Relaxed structures: Cmcm Sr2Ta2O7(010) on Cmc21 Sr2Nb2O7(010)

1 cell of Sr2Ta2O7(010) on 1 of Sr2Nb2O7(010), with [100] along [100]; the film is strained by +0.4% and +0.1% in the plane and −0.1% along its normal. The learned potential PET-MAD placed the film on the substrate, for up to three pairs of terminations. DFT then relaxed up to 6 Å on each side of the interface, with the rest of the substrate held and the rest of the film rigid, and the same atoms of each slab alone.

The interface (8 Nb, 56 O, 16 Sr and 8 Ta atoms), relaxed in r2SCAN+rVV10:
88
Lattice="3.9609 0 0 0 5.7132 0 0 0 64.8" pbc="T T F"
O 0.002 1.044 6.622
O 0.003 3.892 7
Sr 1.982 2.408 7.311
Nb 0.004 5.456 7.894
O 1.982 5.666 8.275
O 0.002 1.749 9.302
O 0.002 4.607 9.847
Nb 0.012 2.877 10.758
Sr 1.985 0.021 10.91
O 1.982 2.993 10.992
O 0 1.424 12.099
O 0 4.28 12.515
O 1.98 0.142 13.61
Sr 1.98 2.875 13.684
Nb 0 0.006 13.861
O 0 1.74 14.779
O 0 4.558 15.281
O 1.98 2.883 16.334
Nb 0 2.689 16.636
O 0 1.18 17.648
Sr 1.98 5.352 17.804
O 0 3.9 18.05
O 1.98 1.043 19.89
Sr 0 2.495 20.136
O 1.98 4.036 20.292
Nb 1.98 5.546 21.304
O 0 0.026 21.606
O 1.98 1.701 22.659
O 1.98 4.597 23.161
Nb 1.98 2.863 24.079
Sr 0 0.018 24.256
O 0 2.998 24.33
O 1.98 1.424 25.425
O 1.98 4.28 25.841
O 0 0.146 26.932
Sr 0.001 2.873 27.017
Nb 1.98 0.002 27.184
O 1.981 1.734 28.116
O 1.981 4.537 28.587
O 0.001 2.868 29.665
Nb 1.985 2.697 29.958
O 1.982 1.22 31.038
Sr 0.002 5.372 31.241
O 1.981 3.935 31.345
O 0.001 1.029 33.396
Sr 1.981 2.516 33.395
O 0.001 4.012 33.539
Ta 0.001 5.429 34.718
O 1.981 5.489 35.009
O 0.001 1.171 36.34
O 0 4.117 36.399
Ta 0.001 2.613 37.573
Sr 1.981 5.473 37.614
O 1.981 2.614 37.782
O 3.96 1.195 39.071
O 0.003 4.047 39.067
O 1.981 5.476 40.342
Sr 1.981 2.619 40.52
Ta 0.001 5.476 40.562
O 0.002 1.224 41.778
O 3.96 4.014 41.777
O 1.981 2.62 43.122
Ta 0.001 2.619 43.413
O 0.001 1.268 44.691
O 0.001 3.969 44.693
Sr 1.981 5.474 44.85
Sr 0.001 2.618 46.871
O 1.981 1.111 47.026
O 1.982 4.124 47.032
Ta 1.981 5.476 48.309
O 0.001 5.478 48.599
O 1.982 1.156 49.945
O 1.98 4.083 49.945
Ta 1.981 2.62 51.16
Sr 0.001 5.476 51.2
O 0.001 2.619 51.377
O 1.979 1.195 52.657
O 1.983 4.047 52.653
O 0.001 5.476 53.928
Sr 0.006 2.62 54.127
Ta 1.986 5.477 54.141
O 1.981 1.218 55.363
O 1.978 4.03 55.372
O 0.001 2.619 56.728
Ta 1.984 2.611 57.09
Sr 0.001 5.459 57.706
O 1.982 1.157 58.192
O 1.983 4.054 58.206

The strained slab of Cmcm Sr2Ta2O7(010) alone (28 O, 8 Sr and 8 Ta atoms), relaxed in r2SCAN+rVV10:
44
Lattice="3.9609 0 0 0 5.7132 0 0 0 38.4" pbc="T T F"
O 0.001 1.037 6.821
O 0.001 3.87 6.971
Sr 1.981 2.417 7.325
Ta 0.001 5.364 8.014
O 1.981 5.45 8.373
O 0.001 1.21 9.667
O 0.001 4.121 9.788
Ta 0.001 2.608 10.949
Sr 1.982 5.467 10.966
O 1.982 2.602 11.142
O 3.96 1.191 12.442
O 0.003 4.043 12.438
O 1.982 5.471 13.714
Sr 1.982 2.615 13.892
Ta 0.001 5.471 13.933
O 0.002 1.22 15.149
O 3.961 4.009 15.149
O 1.982 2.615 16.494
Ta 0.001 2.614 16.784
O 0.001 1.263 18.062
O 0.001 3.964 18.065
Sr 1.982 5.47 18.221
Sr 0.001 2.613 20.243
O 1.981 1.106 20.398
O 1.982 4.119 20.403
Ta 1.982 5.472 21.68
O 0.001 5.473 21.97
O 1.983 1.151 23.317
O 1.98 4.078 23.317
Ta 1.982 2.615 24.531
Sr 0.001 5.472 24.572
O 0.001 2.615 24.748
O 1.98 1.191 26.028
O 1.983 4.043 26.024
O 0.001 5.471 27.3
Sr 0.006 2.615 27.499
Ta 1.986 5.472 27.513
O 1.982 1.213 28.735
O 1.978 4.025 28.744
O 0.002 2.614 30.1
Ta 1.984 2.606 30.461
Sr 0.002 5.455 31.077
O 1.982 1.152 31.563
O 1.983 4.05 31.577
